Relaxed structures: I4/m Nb5Se4(110) on I-42d SiO2(001)

4 cells of Nb5Se4(110) on 4 of SiO2(001), with [001] along [110]; the film is strained by +0.3% and −1.3% in the plane and +0.4% along its normal. The learned potential PET-MAD placed the film on the substrate, for up to three pairs of terminations. DFT then relaxed up to 6 Å on each side of the interface, with the rest of the substrate held and the rest of the film rigid, and the same atoms of each slab alone.

The interface (40 Nb, 80 O, 32 Se and 40 Si atoms), relaxed in r2SCAN+rVV10:
192
Lattice="4.8856 4.8856 0 -9.7713 9.7713 0 0 0 44.8" pbc="T T F"
O -2.706 3.161 6.778
O 2.179 3.161 6.778
O -7.592 8.046 6.778
O -2.706 8.046 6.778
Si -2.2 4.274 7.665
Si 2.685 4.274 7.665
Si -7.086 9.159 7.665
Si -2.2 9.159 7.665
O -0.682 4.529 8.081
O 4.204 4.529 8.081
O -5.567 9.415 8.081
O -0.682 9.414 8.081
O -3.099 5.303 8.525
O 1.787 5.303 8.525
O -7.985 10.188 8.525
O -3.099 10.188 8.525
Si -4.553 5.085 9.204
Si 0.332 5.085 9.204
Si -9.439 9.971 9.204
Si -4.553 9.971 9.204
O -0.257 1.563 9.819
O -5.143 6.449 9.819
O -0.257 6.449 9.819
O -5.143 11.335 9.819
O 0.553 3.999 10.379
O -4.333 8.884 10.379
O 0.553 8.884 10.379
O -4.333 13.77 10.379
Si 0.057 2.606 11.013
Si -4.828 7.492 11.013
Si 0.057 7.491 11.013
Si -4.828 12.377 11.013
O 1.199 1.95 11.944
O -1.257 2.931 11.88
O -3.686 6.836 11.944
O 1.199 6.835 11.944
O -6.142 7.817 11.88
O -1.257 7.817 11.88
O -3.686 11.721 11.944
O -6.142 12.702 11.88
Si -2.443 2.443 12.846
Si 2.443 2.443 12.846
Si -7.328 7.328 12.846
Si -2.443 7.328 12.846
O -2.97 3.664 13.758
O 1.916 3.664 13.758
O -1.916 6.107 13.758
O 2.97 6.107 13.758
O -7.856 8.55 13.758
O -2.97 8.55 13.758
O -6.801 10.993 13.758
O -1.916 10.993 13.758
Si -2.443 4.886 14.67
Si 2.443 4.886 14.67
Si -7.328 9.771 14.67
Si -2.443 9.771 14.67
O -1.221 4.359 15.583
O 3.664 4.358 15.583
O -3.664 5.413 15.583
O 1.221 5.413 15.583
O -6.107 9.244 15.583
O -1.221 9.244 15.583
O -8.55 10.299 15.583
O -3.664 10.299 15.583
Si 0 0 16.495
Si -4.886 4.886 16.495
Si 0 4.886 16.495
Si -4.886 9.771 16.495
O -0.527 1.221 17.407
O 0.527 3.664 17.407
O -5.413 6.107 17.407
O -0.527 6.107 17.407
O -4.358 8.55 17.407
O 0.527 8.55 17.407
O -5.413 10.993 17.407
O -4.358 13.435 17.407
Si 0 2.443 18.32
Si -4.886 7.329 18.32
Si 0 7.328 18.32
Si -4.886 12.214 18.32
O -1.246 2.868 19.248
O 1.212 6.727 19.159
O -3.698 11.642 19.235
O -6.107 12.812 19.174
O 1.209 2.09 19.318
O -3.63 6.964 19.277
O -1.178 7.902 19.252
O -6.107 7.614 19.358
Si 2.435 7.122 20.105
Si -7.195 12.114 20.128
Si -2.31 7.21 20.171
Si -2.487 11.996 20.238
O -1.768 5.75 20.64
O -6.672 10.643 20.553
O 2.8 5.76 20.867
O -2.889 3.345 21.174
O -7.801 8.32 21.209
O -2.282 10.703 21.186
O 2.474 3.252 21.465
O -2.501 8.134 21.492
Si -2.523 4.809 21.721
Si -7.424 9.794 21.708
O -3.927 5.528 22.019
Si 2.455 4.749 22.071
O -8.799 10.568 22.051
Si -2.437 9.537 22.302
O 0.99 4.897 22.758
O -1.586 4.631 23.024
O -6.407 9.754 22.961
O 3.534 5.093 23.215
O -5.357 7.365 23.194
O -3.795 9.565 23.222
O -1.18 9.706 23.334
Si 0.084 0.952 23.401
Si -4.773 5.849 23.36
Si -0.168 4.177 23.63
Si -5.222 8.904 23.644
O -0.073 2.564 23.675
O -3.785 5.746 24.595
O -8.933 9.966 24.562
Se -0.225 5.229 25.78
Se -6.08 9.042 25.887
Se -2.75 2.98 26.136
Se -3.899 11.632 26.176
Nb -2.788 5.654 26.375
Nb -8.744 9.374 26.448
Nb -0.5 7.837 26.479
Nb -6.537 11.54 26.562
Se 3.199 4.455 26.878
Se -5.47 5.623 26.976
Se -3.01 8.176 27
Se 0.699 2.114 27.051
Nb -0.903 3.869 28.008
Nb 1.353 6.054 27.991
Nb -6.963 7.488 28.062
Nb -4.72 9.781 28.054
Nb -3.78 4.069 28.509
Nb -1.349 6.554 28.646
Nb -4.986 12.629 28.559
Nb -7.442 10.223 28.692
Nb -0.473 0.716 29.028
Nb 2.019 3.274 29.038
Nb -4.174 6.83 29.017
Nb -1.659 9.327 29.064
Se -2.165 2.462 29.989
Se -3.353 11.026 30.062
Se 0.308 4.884 30.161
Se -5.774 8.547 30.178
Nb -2.253 5.004 30.862
Nb 0.19 7.447 30.862
Nb -8.36 8.669 30.862
Nb -5.917 11.111 30.862
Se 1.195 1.563 30.989
Se 3.638 4.006 30.989
Se -4.912 5.228 30.989
Se -2.469 7.67 30.989
Se -1.475 4.219 33.227
Se 0.968 6.661 33.227
Se -7.582 7.883 33.227
Se -5.139 10.326 33.227
Nb -4.137 4.439 33.357
Nb -1.694 6.882 33.357
Nb -7.801 10.546 33.357
Nb -5.358 12.989 33.357
Se -0.593 0.898 33.998
Se 1.85 3.341 33.998
Se -4.257 7.005 33.998
Se -1.815 9.448 33.998
Nb -2.245 2.546 35.164
Nb 0.198 4.988 35.164
Nb -5.909 8.653 35.164
Nb -3.466 11.095 35.164
Nb -2.622 5.371 35.585
Nb -0.179 7.814 35.585
Nb -8.729 9.036 35.585
Nb -6.286 11.478 35.585
Nb 0.684 2.063 36.05
Nb 3.126 4.506 36.05
Nb -5.424 5.728 36.05
Nb -2.981 8.17 36.05
Se -0.933 3.676 37.261
Se 1.51 6.119 37.261
Se -7.04 7.341 37.261
Se -4.598 9.783 37.261
Nb -3.519 3.823 37.587
Nb -1.076 6.266 37.587
Nb -7.183 9.93 37.587
Nb -4.74 12.373 37.587
Se -0.03 0.33 38.022
Se 2.413 2.773 38.022
Se -3.695 6.438 38.022
Se -1.252 8.88 38.022

The strained slab of I4/m Nb5Se4(110) alone (40 Nb and 32 Se atoms), relaxed in r2SCAN+rVV10:
72
Lattice="4.8856 4.8856 0 -9.7713 9.7713 0 0 0 25.6" pbc="T T F"
Se -6.138 9.287 6.627
Se -3.827 11.835 6.971
Se -2.561 3.241 7.124
Se -0.16 5.745 7.133
Nb -8.623 9.555 7.428
Nb -6.425 11.761 7.432
Nb -2.808 5.844 7.573
Nb -0.287 8.4 7.551
Se -5.41 6.102 7.65
Se 3.331 4.688 7.781
Se -2.916 8.482 7.763
Se 0.811 2.32 7.883
Nb -6.912 7.86 8.865
Nb -4.718 10.025 8.858
Nb -0.809 3.939 9.081
Nb 1.668 6.353 9.078
Nb -4.85 12.865 9.441
Nb -3.56 4.236 9.577
Nb -1.142 6.73 9.553
Nb -7.34 10.473 9.593
Nb -3.98 7.033 9.813
Nb -1.427 9.526 9.825
Nb -0.361 0.971 9.921
Nb 2.157 3.499 9.924
Se -3.213 11.236 10.847
Se -5.636 8.765 11.022
Se -1.939 2.627 11.137
Se 0.489 5.092 11.112
Nb -2.09 5.223 11.758
Nb 0.352 7.665 11.758
Nb -8.197 8.887 11.758
Nb -5.755 11.33 11.758
Se 1.358 1.782 11.885
Se 3.8 4.225 11.885
Se -4.749 5.446 11.885
Se -2.307 7.889 11.885
Se -1.313 4.437 14.123
Se 1.13 6.88 14.123
Se -7.42 8.101 14.123
Se -4.977 10.544 14.123
Nb -3.975 4.657 14.253
Nb -1.532 7.1 14.253
Nb -7.639 10.764 14.253
Nb -5.196 13.207 14.253
Se -0.431 1.117 14.894
Se 2.012 3.559 14.894
Se -4.095 7.224 14.894
Se -1.652 9.666 14.894
Nb -2.083 2.764 16.06
Nb 0.36 5.207 16.06
Nb -5.747 8.871 16.06
Nb -3.304 11.314 16.06
Nb -2.46 5.59 16.481
Nb -0.017 8.032 16.481
Nb -8.567 9.254 16.481
Nb -6.124 11.697 16.481
Nb 0.846 2.282 16.946
Nb 3.288 4.724 16.946
Nb -5.261 5.946 16.946
Nb -2.819 8.389 16.946
Se -0.771 3.895 18.157
Se 1.672 6.337 18.157
Se -6.878 7.559 18.157
Se -4.435 10.002 18.157
Nb -3.356 4.041 18.483
Nb -0.914 6.484 18.483
Nb -7.021 10.148 18.483
Nb -4.578 12.591 18.483
Se 0.132 0.549 18.918
Se 2.575 2.992 18.918
Se -3.532 6.656 18.918
Se -1.089 9.099 18.918
